Relaxed surfaces of Ta3Ti2Mo4 (I4/mmm)

Miller indices refer to the conventional cell with roughly a = 3.2 Å, c = 28.9 Å. A slab's termination, or an adsorbate's site, needn't be the most stable one. Unless it was free, the lattice is the bulk crystal's, which may come from another functional.

A (110) slab (16 Mo, 12 Ta and 8 Ti atoms), relaxed in RPBE:
36
Lattice="4.5915 0 0 -2.2958 14.5747 0 0 0 21.7873" pbc="T T F"
Ta 0 0 7.524
Mo 2.297 1.583 7.482
Mo 2.294 4.762 7.51
Mo 0.002 9.812 7.51
Mo -0.002 12.992 7.482
Ta 0 3.193 7.558
Ti -0.005 6.284 7.594
Ti 2.3 8.29 7.594
Ta 2.296 11.382 7.558
Ti 2.299 6.358 9.641
Ti -0.003 8.217 9.641
Ta 2.296 0 9.736
Mo 0.001 1.606 9.739
Ta 2.296 3.238 9.742
Ta 0 11.337 9.742
Mo 2.295 12.969 9.739
Mo 0.001 4.873 9.751
Mo 2.295 9.702 9.751
Mo 2.296 1.606 12.048
Ta 0 3.238 12.046
Mo 2.297 4.873 12.036
Mo -0.001 9.702 12.036
Ta 2.295 11.337 12.046
Mo -0.001 12.969 12.048
Ta 0 0 12.052
Ti 0.003 6.358 12.146
Ti 2.293 8.217 12.146
Ta 2.296 3.193 14.229
Ti 2.291 6.284 14.193
Ti 0.005 8.29 14.193
Ta 0 11.382 14.229
Ta 2.296 0 14.263
Mo 0.002 1.583 14.305
Mo -0.002 4.762 14.277
Mo 2.298 9.812 14.277
Mo 2.294 12.992 14.305

A (110) slab with CO added as an adsorbate (1 C, 32 Mo, 1 O, 24 Ta and 16 Ti atoms), relaxed in RPBE with the first 36 atoms held:
74
Lattice="9.183 0 0 -2.2958 14.5747 0 0 0 21.7873" pbc="T T F"
Mo 2.297 1.583 6.232
Mo 6.889 1.583 6.232
Mo -0.002 12.992 6.232
Mo 4.59 12.992 6.232
Ta 0 0 6.274
Ta 4.592 0 6.274
Ta 0 3.193 6.308
Ta 4.591 3.193 6.308
Mo 2.294 4.762 6.26
Mo 6.885 4.762 6.26
Ti -0.005 6.284 6.344
Ti 4.587 6.284 6.344
Ti 2.3 8.29 6.344
Ti 6.892 8.29 6.344
Mo 0.002 9.812 6.26
Mo 4.593 9.812 6.26
Ta 2.296 11.382 6.308
Ta 6.887 11.382 6.308
Ti 2.299 6.358 8.391
Ti 6.89 6.358 8.391
Ti -0.003 8.217 8.391
Ti 4.589 8.217 8.391
Ta 2.296 0 8.486
Ta 6.887 0 8.486
Mo 0.001 1.606 8.489
Mo 4.592 1.606 8.489
Ta 2.296 3.238 8.492
Ta 6.888 3.238 8.492
Mo 0.001 4.873 8.501
Mo 4.592 4.873 8.501
Mo 2.295 9.702 8.501
Mo 6.886 9.702 8.501
Ta 0 11.337 8.492
Ta 4.591 11.337 8.492
Mo 2.295 12.969 8.489
Mo 6.887 12.969 8.489
Ta 0.005 3.189 10.741
Ta 4.594 0.005 10.786
Mo 2.31 1.6 10.788
Mo 6.877 1.602 10.789
Ta 4.587 3.267 10.777
Mo 2.276 4.879 10.823
Mo 6.906 4.878 10.823
Mo -0.001 9.724 10.767
Mo 4.59 9.695 10.775
Ta 2.3 11.344 10.786
Ta 6.884 11.343 10.784
Mo 0.002 12.97 10.787
Mo 4.588 12.964 10.783
Ta 6.887 14.573 10.794
Ti 4.589 6.356 10.92
Ti 2.285 8.227 10.917
Ti 6.884 8.222 10.879
Ti 0.031 6.354 11.037
Ti 4.61 8.291 12.929
Mo 4.595 1.576 13.048
Ta 2.384 3.165 12.98
Ta 6.79 3.157 12.975
Ti 6.968 6.322 13.014
Mo 2.358 9.896 13.031
Mo 6.846 9.869 13.025
Ta -0.007 11.431 12.962
Ta 4.589 11.401 12.973
Mo 2.305 13.018 13.049
Mo 6.881 13.022 13.043
Ta 0.015 14.569 13.01
Ta 4.583 14.562 13.006
Mo 0.015 1.559 13.058
Mo 0.008 4.442 13.076
Mo 4.588 4.795 13.065
Ti 2.159 6.331 13.12
Ti -0.034 8.481 13.087
C -0.061 6.401 13.569
O 0.807 7.201 14.384
